Relaxed structures from a DFT study of interstitial Si at the Si core of the basal 30° Shockley partial in SiC (P63mc)

They can include metastable forms and reference structures, such as a clean host or a free molecule. Learned potentials proposed many of the starting structures, and made any amorphous part.

The defect in the dipole's cell (C448Si449), relaxed in r2SCAN:
897
Lattice="19.1785 -20.1684 -0.681 18.2296 20.1684 0.7312 0 0 12.3107" pbc="T T T"
C 24.22 -2.809 0.018
Si 11.865 0.268 0.035
C 18.999 -2.831 0.111
Si 20.747 -2.191 0.06
Si 25.88 -1.959 0.071
C 15.384 -0.327 0.065
C 17.273 -17.955 0.207
Si 20.838 -17.328 0.206
C 15.55 -5.374 0.249
C 20.844 -5.354 0.182
Si 19.066 -4.726 0.185
Si 24.4 -4.69 0.207
Si 15.476 -2.216 0.169
C 15.551 -15.434 0.29
C 20.888 -15.438 0.254
Si 19.113 -14.807 0.264
C 19.138 -12.912 0.288
C 24.5 -12.922 0.315
Si 15.582 -12.288 0.32
Si 20.922 -12.288 0.288
C 15.588 -10.403 0.315
C 20.924 -10.398 0.292
Si 17.364 -9.771 0.289
Si 22.704 -9.763 0.312
C 12.031 -7.891 0.344
C 17.353 -7.878 0.263
C 22.685 -7.867 0.291
Si 15.575 -7.259 0.281
Si 20.897 -7.244 0.252
C 26.233 -5.299 0.324
Si 13.772 -4.754 0.295
C 13.73 -2.86 0.26
Si 10.247 -2.315 0.329
C 13.803 -12.904 0.358
C 10.257 -10.389 0.418
C 26.285 -10.397 0.395
Si 12.036 -9.773 0.366
Si 10.253 -7.283 0.408
Si 26.264 -7.219 0.399
C 10.248 -5.412 0.412
Si 28.069 -9.765 0.471
C 28.06 -7.853 0.515
Si 8.48 -4.782 0.492
C 8.486 -2.903 0.534
Si 29.913 -4.707 0.619
Si 8.667 0.252 0.591
C 31.694 -5.352 0.655
C 3.23 -2.841 0.681
C 29.946 -2.806 0.71
Si 5.005 -2.217 0.657
Si 31.769 -2.194 0.756
C 5.078 -0.323 0.754
Si 3.331 0.317 0.788
C 31.882 -0.298 0.875
Si 30.136 0.333 0.943
Si 35.43 0.323 0.863
C 3.428 2.208 0.882
Si 7.051 2.792 0.942
C 8.847 2.119 0.99
C 30.196 2.236 1.035
Si 33.741 2.845 0.975
C 7.09 4.69 1.001
Si 5.303 5.343 0.968
Si 7.11 7.866 1.048
Si 28.475 2.975 1.127
C 28.488 4.83 1.15
Si 10.697 5.301 1.127
Si 32.016 5.373 1.069
C 10.691 7.216 1.135
Si 26.707 5.427 1.22
C 26.708 7.303 1.217
Si 12.476 7.852 1.215
Si 28.487 7.907 1.161
C 12.472 9.751 1.233
Si 24.929 10.403 1.22
C 24.934 12.283 1.218
Si 25.012 0.452 1.335
C 24.967 2.32 1.269
Si 12.52 2.788 1.346
Si 23.198 2.897 1.331
C 12.495 4.685 1.257
C 17.861 4.729 1.345
C 23.169 4.775 1.296
Si 16.074 5.351 1.321
Si 21.394 5.386 1.322
C 16.055 7.246 1.285
C 21.381 7.274 1.299
Si 17.83 7.878 1.303
Si 23.153 7.903 1.273
C 17.826 9.767 1.298
C 23.153 9.781 1.26
Si 14.257 10.389 1.277
Si 19.604 10.402 1.294
C 14.267 12.29 1.308
C 19.616 12.295 1.306
Si 12.486 12.92 1.288
Si 17.843 12.917 1.323
Si 23.166 12.912 1.27
C 23.183 14.795 1.305
Si 21.423 15.435 1.349
C 23.299 -0.272 1.442
C 14.335 2.192 1.408
C 19.697 2.223 1.397
Si 17.91 2.841 1.404
C 17.873 14.806 1.363
Si 16.104 15.439 1.376
C 16.152 17.335 1.44
Si 17.938 17.967 1.444
Si 23.355 -2.168 1.544
C 18.043 -0.317 1.544
Si 19.788 0.328 1.493
C 18.012 19.863 1.515
C 21.624 -2.818 1.62
Si 14.444 0.301 1.582
C 19.934 -17.955 1.732
C 18.206 -5.361 1.75
C 23.473 -5.338 1.72
Si 21.705 -4.715 1.707
C 16.374 -2.843 1.709
Si 18.125 -2.206 1.652
C 12.656 -0.349 1.681
Si 18.169 -17.326 1.752
C 18.215 -15.437 1.799
Si 16.446 -14.804 1.827
Si 21.793 -14.81 1.801
C 21.818 -12.911 1.826
Si 18.249 -12.288 1.83
Si 23.605 -12.287 1.85
C 18.255 -10.4 1.829
Si 20.032 -9.765 1.826
C 14.69 -7.88 1.831
C 20.019 -7.868 1.801
Si 18.236 -7.25 1.794
Si 23.567 -7.226 1.83
Si 27.228 -4.779 1.814
Si 16.425 -4.736 1.769
Si 12.82 -2.231 1.794
C 16.469 -12.912 1.851
Si 12.922 -12.275 1.906
C 12.926 -10.398 1.897
C 23.606 -10.388 1.863
Si 14.699 -9.771 1.856
Si 25.389 -9.746 1.923
C 25.374 -7.827 1.937
Si 12.91 -7.265 1.87
C 12.888 -5.378 1.852
Si 11.11 -4.756 1.934
C 11.062 -2.83 1.942
Si 9.365 -9.773 1.965
C 9.364 -7.897 1.953
Si 7.593 -7.273 2.017
C 7.601 -5.398 2.042
Si 28.992 -7.256 2.081
C 29.01 -5.382 2.121
Si 5.844 -4.746 2.108
Si 7.666 -2.255 2.116
Si 32.612 -4.728 2.216
C 5.88 -2.852 2.169
Si 2.358 -2.204 2.231
C 7.827 -0.363 2.194
C 27.471 -2.994 2.325
C 32.659 -2.829 2.289
Si 29.16 -2.201 2.324
Si 34.454 -2.201 2.307
C 2.427 -0.309 2.305
Si 0.675 0.323 2.333
Si 6.028 0.292 2.281
Si 27.63 0.544 2.301
Si 25.943 -1.946 2.368
C 34.532 -0.305 2.393
Si 32.772 0.327 2.434
C 6.127 2.18 2.45
Si 4.346 2.825 2.437
C 29.264 -0.311 2.5
C 32.846 2.218 2.511
C 4.395 4.719 2.492
Si 9.779 2.732 2.619
Si 31.091 2.857 2.573
C 9.79 4.65 2.629
C 31.123 4.747 2.613
Si 8 5.316 2.564
C 8.008 7.229 2.592
C 27.613 2.363 2.682
Si 29.368 5.417 2.683
C 29.375 7.295 2.693
Si 9.794 7.856 2.665
C 9.79 9.765 2.702
C 25.817 9.78 2.75
Si 25.844 2.925 2.793
C 25.826 4.798 2.776
Si 13.394 5.329 2.798
Si 24.052 5.404 2.822
C 13.379 7.228 2.766
C 18.722 7.258 2.846
C 24.043 7.287 2.807
Si 15.158 7.865 2.814
Si 20.494 7.889 2.839
Si 25.818 7.907 2.764
C 15.154 9.756 2.818
C 20.491 9.774 2.829
Si 11.583 10.382 2.769
Si 16.935 10.394 2.837
Si 22.267 10.406 2.805
C 11.594 12.281 2.812
C 22.276 12.293 2.811
Si 20.506 12.918 2.845
C 26.003 -0.174 2.862
C 11.603 2.139 2.889
C 22.349 2.24 2.892
Si 15.234 2.826 2.935
Si 20.569 2.854 2.922
C 15.189 4.714 2.86
C 20.523 4.742 2.873
Si 18.742 5.364 2.877
C 16.949 12.29 2.857
Si 15.173 12.913 2.856
C 15.206 14.805 2.898
C 20.531 14.804 2.882
Si 18.766 15.438 2.909
C 20.685 -0.303 3.049
Si 22.432 0.345 2.989
C 17.031 2.209 2.953
C 18.81 17.332 2.97
C 24.358 -2.775 3.064
C 15.393 -0.331 3.111
Si 17.138 0.314 3.061
Si 24.356 -4.68 3.211
C 19.023 -2.828 3.208
Si 15.478 -2.219 3.237
Si 20.782 -2.191 3.167
C 17.273 -17.955 3.283
Si 20.839 -17.329 3.281
C 20.888 -15.438 3.331
Si 19.113 -14.806 3.341
C 17.354 -7.878 3.341
Si 20.904 -7.238 3.338
C 15.552 -5.374 3.325
C 20.868 -5.346 3.283
C 26.096 -5.27 3.259
Si 19.081 -4.724 3.278
C 13.732 -2.865 3.318
Si 11.785 0.258 3.283
C 15.553 -15.434 3.366
C 13.805 -12.905 3.435
C 19.14 -12.911 3.365
C 24.5 -12.916 3.392
Si 15.583 -12.288 3.395
Si 20.924 -12.285 3.365
C 15.589 -10.404 3.389
C 20.928 -10.394 3.37
Si 12.035 -9.774 3.441
Si 17.364 -9.771 3.367
Si 22.708 -9.755 3.393
C 12.031 -7.892 3.421
C 22.694 -7.853 3.378
Si 15.576 -7.26 3.359
Si 13.774 -4.756 3.369
C 10.256 -10.389 3.495
C 26.288 -10.391 3.471
Si 10.252 -7.285 3.476
Si 26.271 -7.164 3.502
C 10.246 -5.414 3.483
Si 28.07 -9.755 3.555
C 28.073 -7.826 3.609
Si 8.477 -4.788 3.58
C 8.473 -2.914 3.644
Si 10.224 -2.313 3.59
C 31.726 -5.366 3.733
Si 29.939 -4.742 3.725
Si 5.005 -2.217 3.726
C 3.229 -2.841 3.751
C 30.039 -2.834 3.843
C 5.086 -0.322 3.797
Si 3.334 0.317 3.845
Si 8.591 0.267 3.84
Si 26.928 -3.704 3.88
Si 31.816 -2.2 3.862
Si 35.434 0.323 3.94
C 31.879 -0.298 3.972
Si 30.115 0.343 4.04
C 3.43 2.207 3.956
Si 7.036 2.809 4.027
Si 5.3 5.35 4.046
C 8.811 2.143 4.086
C 30.205 2.233 4.117
Si 33.742 2.846 4.051
C 7.082 4.701 4.08
Si 32.017 5.373 4.145
Si 7.112 7.87 4.124
C 10.213 -0.504 4.152
Si 28.472 2.919 4.213
C 28.484 4.797 4.231
Si 10.699 5.3 4.2
C 10.693 7.214 4.209
Si 28.487 7.907 4.239
C 12.501 4.69 4.328
Si 26.712 5.416 4.299
C 26.71 7.296 4.295
Si 12.48 7.845 4.291
Si 23.155 7.9 4.35
C 12.48 9.738 4.31
C 23.153 9.779 4.337
Si 24.929 10.403 4.296
C 24.934 12.284 4.294
Si 23.165 12.912 4.345
Si 25.125 0.343 4.441
C 25.003 2.249 4.354
Si 12.533 2.799 4.417
Si 23.226 2.864 4.411
C 17.861 4.727 4.423
C 23.183 4.754 4.374
Si 16.074 5.349 4.399
Si 21.404 5.375 4.4
C 16.054 7.245 4.363
C 21.386 7.267 4.377
Si 17.83 7.876 4.38
C 17.826 9.765 4.375
Si 14.264 10.383 4.355
Si 19.604 10.401 4.371
C 14.282 12.282 4.385
C 19.617 12.293 4.384
Si 12.506 12.908 4.366
Si 17.844 12.915 4.401
C 17.875 14.805 4.44
C 23.182 14.795 4.377
Si 21.421 15.435 4.423
C 23.367 -0.287 4.523
C 14.351 2.194 4.48
C 19.696 2.22 4.475
Si 17.908 2.839 4.483
Si 16.108 15.436 4.452
C 16.156 17.333 4.517
Si 17.94 17.966 4.521
C 18.029 -0.315 4.624
Si 14.527 0.301 4.643
Si 19.785 0.326 4.574
C 18.014 19.862 4.594
C 21.742 -2.81 4.708
Si 18.125 -2.204 4.733
Si 23.532 -2.166 4.664
C 12.839 -0.364 4.736
C 19.937 -17.956 4.809
Si 18.17 -17.327 4.829
C 18.206 -5.362 4.83
C 23.573 -5.312 4.834
Si 16.423 -4.735 4.849
Si 21.771 -4.707 4.808
C 16.367 -2.84 4.788
C 18.216 -15.437 4.876
Si 16.446 -14.805 4.904
Si 21.79 -14.806 4.879
C 16.469 -12.911 4.928
C 21.817 -12.908 4.904
Si 18.249 -12.288 4.907
Si 23.606 -12.286 4.928
C 18.255 -10.4 4.906
C 23.61 -10.387 4.941
Si 14.704 -9.777 4.933
Si 20.033 -9.765 4.904
C 14.7 -7.894 4.908
C 20.02 -7.869 4.88
Si 12.926 -7.285 4.947
Si 18.236 -7.251 4.873
Si 23.592 -7.213 4.916
C 12.921 -5.418 4.929
Si 12.864 -2.258 4.866
Si 12.923 -12.275 4.983
C 12.926 -10.397 4.974
Si 9.366 -9.769 5.043
Si 25.394 -9.748 4.999
C 9.366 -7.889 5.031
C 25.387 -7.828 5.02
Si 11.149 -4.835 5.008
C 11.161 -3.006 5.011
Si 7.591 -7.275 5.095
C 7.593 -5.403 5.122
Si 29.041 -7.284 5.18
Si 5.834 -4.752 5.186
C 5.846 -2.866 5.248
Si 7.602 -2.247 5.198
C 29.278 -5.442 5.325
Si 32.636 -4.731 5.304
Si 2.365 -2.205 5.309
C 7.614 -0.353 5.295
C 27.443 -2.868 5.381
C 32.694 -2.833 5.385
Si 29.175 -2.169 5.399
Si 34.472 -2.202 5.393
C 2.446 -0.309 5.382
Si 0.683 0.321 5.411
Si 5.93 0.308 5.373
C 34.545 -0.305 5.471
Si 32.791 0.332 5.506
C 6.102 2.194 5.529
Si 4.335 2.837 5.516
Si 27.665 -4.713 5.642
C 29.211 -0.276 5.57
C 32.853 2.221 5.589
Si 31.098 2.861 5.648
C 4.388 4.726 5.569
Si 8.002 5.316 5.64
Si 9.798 2.744 5.686
C 9.796 4.657 5.705
C 31.126 4.749 5.689
C 8.009 7.229 5.668
Si 9.797 7.852 5.74
C 27.599 2.358 5.765
Si 29.371 5.418 5.751
C 13.378 7.225 5.847
C 29.376 7.295 5.765
Si 25.819 7.908 5.839
C 9.798 9.758 5.777
C 25.817 9.782 5.826
Si 11.598 10.369 5.847
C 10.241 -0.513 5.892
C 11.634 2.157 5.948
Si 25.841 2.921 5.866
C 15.187 4.714 5.941
C 20.527 4.738 5.95
C 25.824 4.794 5.853
Si 13.392 5.325 5.88
Si 24.053 5.401 5.899
C 18.723 7.256 5.923
C 24.044 7.286 5.884
Si 15.158 7.862 5.894
Si 20.496 7.887 5.915
C 15.155 9.753 5.898
C 20.492 9.772 5.906
Si 16.937 10.392 5.915
Si 22.267 10.406 5.882
C 11.63 12.257 5.893
C 16.954 12.287 5.936
C 22.277 12.294 5.888
Si 15.18 12.909 5.936
Si 20.507 12.918 5.923
C 25.969 -0.296 6.001
C 17.026 2.21 6.033
C 22.356 2.23 5.966
Si 15.229 2.825 6.015
Si 20.573 2.85 5.997
Si 18.744 5.363 5.953
C 15.221 14.8 5.981
C 20.532 14.805 5.96
Si 18.768 15.438 5.988
C 18.813 17.333 6.049
C 20.699 -0.307 6.116
Si 22.453 0.335 6.055
Si 27.611 0.537 6.141
Si 20.814 -2.195 6.232
C 15.382 -0.327 6.219
Si 11.863 0.268 6.19
Si 17.131 0.316 6.155
C 19.044 -2.83 6.273
C 24.465 -2.802 6.275
Si 15.475 -2.216 6.324
C 17.274 -17.954 6.363
Si 20.837 -17.328 6.36
C 15.552 -15.434 6.445
C 20.887 -15.438 6.408
Si 19.113 -14.806 6.419
C 19.139 -12.911 6.442
Si 20.924 -12.286 6.443
C 20.93 -10.394 6.447
Si 17.364 -9.772 6.444
C 17.353 -7.88 6.418
Si 15.574 -7.26 6.436
Si 20.911 -7.24 6.414
C 15.55 -5.375 6.404
C 20.886 -5.349 6.356
Si 19.094 -4.726 6.351
Si 24.503 -4.699 6.378
C 13.729 -2.861 6.414
C 13.804 -12.904 6.513
C 24.501 -12.922 6.469
Si 15.582 -12.288 6.475
C 15.588 -10.404 6.47
C 26.289 -10.398 6.549
Si 12.035 -9.774 6.521
Si 22.711 -9.756 6.47
C 12.03 -7.892 6.499
C 22.701 -7.853 6.453
Si 13.772 -4.754 6.45
Si 10.245 -2.315 6.484
Si 26.23 -2.12 6.475
C 10.257 -10.389 6.572
Si 28.08 -9.777 6.633
Si 10.252 -7.283 6.563
Si 26.292 -7.247 6.593
C 10.247 -5.412 6.567
C 26.29 -5.368 6.645
Si 8.479 -4.782 6.647
C 28.085 -7.871 6.679
C 8.485 -2.903 6.688
Si 8.667 0.252 6.746
C 3.228 -2.841 6.835
Si 5.003 -2.217 6.812
C 31.796 -5.364 6.858
Si 30.054 -4.724 6.859
C 30.055 -2.816 6.913
Si 31.828 -2.189 6.941
C 5.077 -0.323 6.91
Si 3.33 0.317 6.943
C 31.91 -0.293 7.04
Si 35.435 0.324 7.021
C 3.428 2.207 7.037
Si 30.167 0.344 7.11
C 8.847 2.119 7.145
Si 7.051 2.792 7.097
Si 33.743 2.846 7.131
Si 5.303 5.343 7.123
C 30.209 2.242 7.193
C 7.09 4.69 7.155
Si 32.017 5.374 7.223
Si 7.112 7.865 7.201
Si 28.483 2.969 7.287
C 28.491 4.826 7.305
Si 10.697 5.3 7.281
C 10.693 7.214 7.289
Si 28.488 7.906 7.315
C 24.994 2.258 7.432
C 12.495 4.685 7.413
Si 26.711 5.426 7.372
C 16.055 7.246 7.442
C 26.709 7.302 7.37
Si 12.479 7.847 7.374
Si 23.155 7.901 7.426
C 12.48 9.742 7.397
C 23.153 9.78 7.414
Si 14.266 10.382 7.436
Si 19.604 10.401 7.449
Si 24.929 10.403 7.374
C 24.933 12.283 7.373
Si 23.165 12.912 7.424
Si 25.067 0.359 7.537
C 19.695 2.221 7.547
Si 12.52 2.788 7.502
Si 23.217 2.87 7.487
C 17.862 4.729 7.499
C 23.18 4.757 7.452
Si 16.075 5.351 7.476
Si 21.402 5.377 7.478
C 21.385 7.268 7.455
Si 17.83 7.877 7.458
C 17.826 9.765 7.454
C 14.289 12.279 7.47
C 19.618 12.293 7.462
Si 12.518 12.911 7.453
Si 17.845 12.915 7.48
C 17.879 14.804 7.521
C 23.182 14.795 7.459
Si 16.113 15.437 7.538
Si 21.421 15.434 7.503
C 23.333 -0.295 7.618
Si 19.788 0.325 7.64
C 14.334 2.192 7.563
Si 17.909 2.841 7.557
C 16.161 17.334 7.605
Si 17.943 17.966 7.603
C 18.041 -0.318 7.691
Si 14.441 0.301 7.735
C 18.015 19.862 7.672
C 21.72 -2.82 7.793
Si 18.127 -2.207 7.797
Si 23.495 -2.182 7.773
C 12.654 -0.349 7.835
C 19.935 -17.955 7.888
Si 18.17 -17.326 7.908
Si 18.237 -7.253 7.947
C 18.209 -5.365 7.899
C 23.587 -5.333 7.924
Si 16.427 -4.738 7.921
Si 21.778 -4.718 7.883
C 16.375 -2.844 7.857
Si 12.818 -2.231 7.947
C 18.215 -15.437 7.954
Si 16.446 -14.804 7.983
Si 21.792 -14.812 7.956
C 16.469 -12.912 8.006
C 21.817 -12.914 7.981
Si 18.249 -12.289 7.985
Si 23.604 -12.293 8.004
C 18.255 -10.402 7.983
C 23.606 -10.398 8.018
Si 14.699 -9.772 8.011
Si 20.033 -9.767 7.979
C 14.688 -7.881 7.985
C 20.02 -7.872 7.953
Si 12.909 -7.265 8.024
Si 23.595 -7.23 7.999
C 12.886 -5.379 8.006
Si 12.922 -12.275 8.061
C 12.925 -10.398 8.052
Si 9.365 -9.772 8.12
Si 25.39 -9.767 8.084
C 9.364 -7.897 8.108
C 25.382 -7.866 8.104
Si 11.108 -4.756 8.088
C 11.06 -2.83 8.097
C 27.224 -2.714 8.12
Si 7.592 -7.273 8.171
Si 28.988 -7.228 8.241
C 7.601 -5.398 8.197
Si 27.219 -4.644 8.17
C 29.02 -5.323 8.306
Si 5.844 -4.746 8.263
C 5.88 -2.852 8.324
Si 7.666 -2.255 8.271
C 7.827 -0.363 8.35
Si 32.653 -4.724 8.402
Si 2.36 -2.204 8.388
Si 29.079 -2.162 8.402
Si 6.028 0.292 8.437
C 32.682 -2.825 8.474
Si 34.467 -2.198 8.479
C 2.428 -0.309 8.462
Si 0.676 0.323 8.49
Si 27.631 0.552 8.502
C 29.276 -0.287 8.648
C 34.541 -0.302 8.555
Si 32.782 0.333 8.597
C 6.127 2.18 8.604
Si 4.345 2.824 8.592
C 4.394 4.717 8.647
C 32.851 2.222 8.67
Si 31.095 2.862 8.733
Si 8.001 5.313 8.719
C 8.009 7.225 8.746
C 27.612 2.375 8.847
Si 9.779 2.731 8.774
C 9.79 4.649 8.784
C 31.125 4.751 8.77
Si 29.369 5.42 8.838
C 29.375 7.297 8.847
Si 9.796 7.849 8.821
Si 25.844 2.941 8.938
C 25.827 4.808 8.924
C 13.379 7.228 8.926
Si 25.818 7.909 8.917
C 9.795 9.753 8.859
C 25.817 9.781 8.904
Si 11.581 10.388 8.924
C 11.604 2.138 9.044
C 22.339 2.241 9.039
C 15.188 4.715 9.016
C 20.521 4.743 9.027
Si 13.394 5.329 8.955
Si 18.74 5.365 9.031
Si 24.051 5.408 8.975
C 18.721 7.258 9.001
C 24.043 7.29 8.961
Si 15.158 7.864 8.973
Si 20.494 7.889 8.993
C 15.155 9.756 8.979
C 20.491 9.774 8.984
Si 16.937 10.393 8.994
Si 22.267 10.406 8.96
C 11.59 12.297 8.966
C 16.954 12.289 9.017
C 22.277 12.293 8.966
Si 15.18 12.913 9.019
Si 20.507 12.917 9.001
C 20.533 14.804 9.039
C 26.023 -0.226 9.103
Si 22.412 0.345 9.132
C 17.029 2.209 9.105
Si 15.233 2.826 9.09
Si 20.562 2.855 9.071
C 15.233 14.805 9.075
Si 18.769 15.438 9.068
C 18.813 17.332 9.13
C 20.668 -0.306 9.19
Si 17.134 0.314 9.21
C 19.012 -2.833 9.343
Si 20.766 -2.196 9.296
C 15.39 -0.332 9.262
C 17.275 -17.953 9.441
Si 20.839 -17.329 9.437
C 20.875 -5.357 9.424
Si 19.083 -4.728 9.422
C 24.421 -2.781 9.359
Si 15.474 -2.22 9.385
Si 11.785 0.257 9.439
C 15.553 -15.433 9.523
C 20.888 -15.439 9.486
Si 19.113 -14.807 9.496
C 19.138 -12.912 9.52
C 24.499 -12.921 9.547
Si 20.922 -12.289 9.52
C 15.588 -10.404 9.544
C 20.925 -10.399 9.524
Si 17.363 -9.772 9.521
Si 22.706 -9.765 9.546
C 17.352 -7.88 9.492
C 22.691 -7.867 9.526
Si 15.574 -7.261 9.512
Si 20.905 -7.246 9.487
C 15.548 -5.376 9.475
Si 13.772 -4.756 9.521
Si 24.467 -4.688 9.473
C 13.729 -2.865 9.469
Si 26.205 -2.084 9.497
C 13.804 -12.904 9.591
Si 15.582 -12.288 9.551
C 26.289 -10.407 9.629
Si 12.036 -9.773 9.597
C 12.031 -7.891 9.576
Si 10.252 -7.285 9.631
C 10.246 -5.414 9.638
C 26.276 -5.296 9.641
C 10.257 -10.387 9.651
Si 28.073 -9.768 9.706
C 28.068 -7.854 9.749
Si 26.283 -7.211 9.651
Si 8.477 -4.788 9.736
Si 10.224 -2.313 9.745
C 8.473 -2.914 9.799
C 31.701 -5.346 9.898
Si 29.918 -4.696 9.873
C 3.231 -2.841 9.908
Si 5.006 -2.217 9.882
C 29.937 -2.8 9.962
Si 31.763 -2.185 10.005
C 5.087 -0.322 9.953
Si 3.335 0.317 10
Si 8.592 0.267 9.995
C 31.869 -0.29 10.127
Si 35.436 0.325 10.1
C 3.431 2.207 10.112
Si 30.106 0.352 10.193
C 8.812 2.143 10.241
Si 7.037 2.808 10.182
Si 33.743 2.848 10.21
C 7.082 4.7 10.235
Si 5.299 5.347 10.202
C 10.214 -0.504 10.308
C 30.202 2.241 10.274
Si 32.017 5.374 10.302
Si 7.112 7.86 10.281
Si 28.47 2.934 10.372
C 28.484 4.808 10.386
Si 10.699 5.299 10.356
C 10.693 7.213 10.367
C 26.709 7.304 10.448
Si 12.477 7.853 10.45
Si 28.487 7.91 10.393
C 24.935 12.285 10.45
Si 25.042 0.454 10.548
C 24.967 2.323 10.486
C 12.501 4.689 10.484
C 23.169 4.777 10.527
Si 26.711 5.427 10.45
C 16.054 7.245 10.52
C 21.381 7.275 10.532
Si 17.829 7.878 10.536
Si 23.153 7.904 10.504
C 12.472 9.754 10.471
C 17.826 9.766 10.533
C 23.153 9.782 10.492
Si 14.258 10.39 10.512
Si 19.604 10.402 10.527
Si 24.93 10.404 10.451
C 14.268 12.292 10.544
C 19.618 12.294 10.541
Si 12.488 12.926 10.523
Si 23.166 12.912 10.5
C 23.183 14.795 10.533
C 14.352 2.193 10.635
C 19.69 2.223 10.626
Si 12.534 2.798 10.573
Si 17.904 2.84 10.636
Si 23.198 2.897 10.555
C 17.859 4.729 10.577
Si 16.072 5.35 10.554
Si 21.394 5.387 10.554
Si 17.846 12.916 10.56
C 17.882 14.805 10.603
Si 16.118 15.439 10.62
Si 21.422 15.435 10.58
C 23.31 -0.27 10.662
Si 19.77 0.327 10.719
C 16.162 17.335 10.684
Si 17.944 17.968 10.682
C 21.644 -2.817 10.843
Si 23.391 -2.168 10.794
C 18.018 -0.316 10.772
Si 14.529 0.3 10.797
C 18.016 19.863 10.752
C 16.356 -2.841 10.936
Si 18.109 -2.206 10.874
C 12.841 -0.364 10.892
C 19.938 -17.956 10.966
Si 18.171 -17.327 10.986
C 18.216 -15.438 11.032
Si 21.789 -14.808 11.035
C 20.014 -7.874 11.029
Si 18.232 -7.252 11.023
C 18.196 -5.364 10.973
C 23.544 -5.348 10.987
Si 16.416 -4.736 10.997
Si 21.743 -4.716 10.951
Si 12.865 -2.259 11.021
Si 16.446 -14.805 11.061
C 16.468 -12.912 11.084
C 21.815 -12.912 11.059
Si 12.923 -12.274 11.139
Si 18.248 -12.289 11.063
Si 23.603 -12.293 11.083
C 12.927 -10.396 11.13
C 18.253 -10.402 11.061
C 23.604 -10.398 11.096
Si 14.704 -9.776 11.089
Si 20.03 -9.769 11.057
C 14.7 -7.893 11.063
Si 12.926 -7.285 11.102
Si 23.577 -7.238 11.067
C 12.921 -5.417 11.084
Si 9.367 -9.768 11.199
Si 25.388 -9.763 11.154
C 9.367 -7.888 11.187
C 25.372 -7.854 11.163
Si 11.15 -4.835 11.163
Si 27.167 -4.63 11.176
C 11.161 -3.006 11.166
C 27.138 -2.691 11.186
Si 7.592 -7.275 11.251
Si 28.963 -7.218 11.311
C 7.593 -5.403 11.278
Si 5.835 -4.752 11.342
C 28.966 -5.306 11.359
C 5.848 -2.866 11.404
Si 7.603 -2.247 11.354
Si 32.607 -4.723 11.453
C 32.654 -2.827 11.526
Si 2.368 -2.204 11.466
Si 34.452 -2.199 11.544
Si 28.997 -2.141 11.489
C 7.615 -0.353 11.451
C 2.447 -0.308 11.538
Si 5.931 0.308 11.529
C 34.536 -0.303 11.626
Si 0.684 0.322 11.567
C 29.161 -0.26 11.703
Si 32.78 0.331 11.661
C 6.102 2.193 11.685
C 32.849 2.221 11.745
Si 4.335 2.837 11.672
C 4.388 4.725 11.725
Si 9.798 2.744 11.842
Si 31.094 2.86 11.805
C 31.124 4.75 11.847
Si 8.002 5.314 11.797
C 8.009 7.226 11.826
C 27.58 2.385 11.917
C 9.796 4.657 11.861
Si 29.37 5.423 11.908
C 29.376 7.299 11.922
Si 9.795 7.852 11.898
C 9.79 9.757 11.933
C 10.242 -0.513 12.048
Si 25.822 2.955 12.01
C 25.818 4.819 12.004
Si 13.391 5.327 12.035
C 13.376 7.229 12.002
C 24.04 7.295 12.039
Si 15.157 7.866 12.049
Si 25.818 7.91 11.995
C 25.818 9.784 11.982
Si 11.573 10.395 12.001
Si 22.268 10.407 12.038
C 11.573 12.306 12.043
C 22.278 12.295 12.044
C 25.854 -0.131 12.068
C 11.635 2.156 12.104
C 22.341 2.251 12.117
C 15.186 4.714 12.097
C 20.519 4.746 12.104
Si 18.739 5.366 12.109
Si 24.044 5.415 12.053
C 18.721 7.259 12.079
Si 20.493 7.892 12.071
C 15.152 9.759 12.053
C 20.491 9.776 12.062
Si 16.934 10.395 12.071
C 16.946 12.292 12.092
Si 15.169 12.916 12.092
Si 20.508 12.918 12.079
C 15.203 14.808 12.137
C 20.536 14.805 12.117
Si 18.772 15.439 12.146
Si 22.413 0.358 12.196
C 17.028 2.21 12.19
Si 15.23 2.825 12.171
Si 20.562 2.858 12.15
C 18.817 17.334 12.207
C 20.67 -0.301 12.266
Si 17.132 0.315 12.312
Si 27.563 0.56 12.259
